Relaxed crystal structures

TiSiB (Pnma), relaxed in r2SCAN:
{"group": "Pnma", "cell": {"a": 5.692, "b": 3.332, "c": 6.798}, "sites": [["Ti", "4c", -0.0194, 0.25, 0.1766], ["B", "4c", 0.2184, 0.25, 0.6223], ["Si", "4c", 0.3374, 0.25, 0.9301]]}
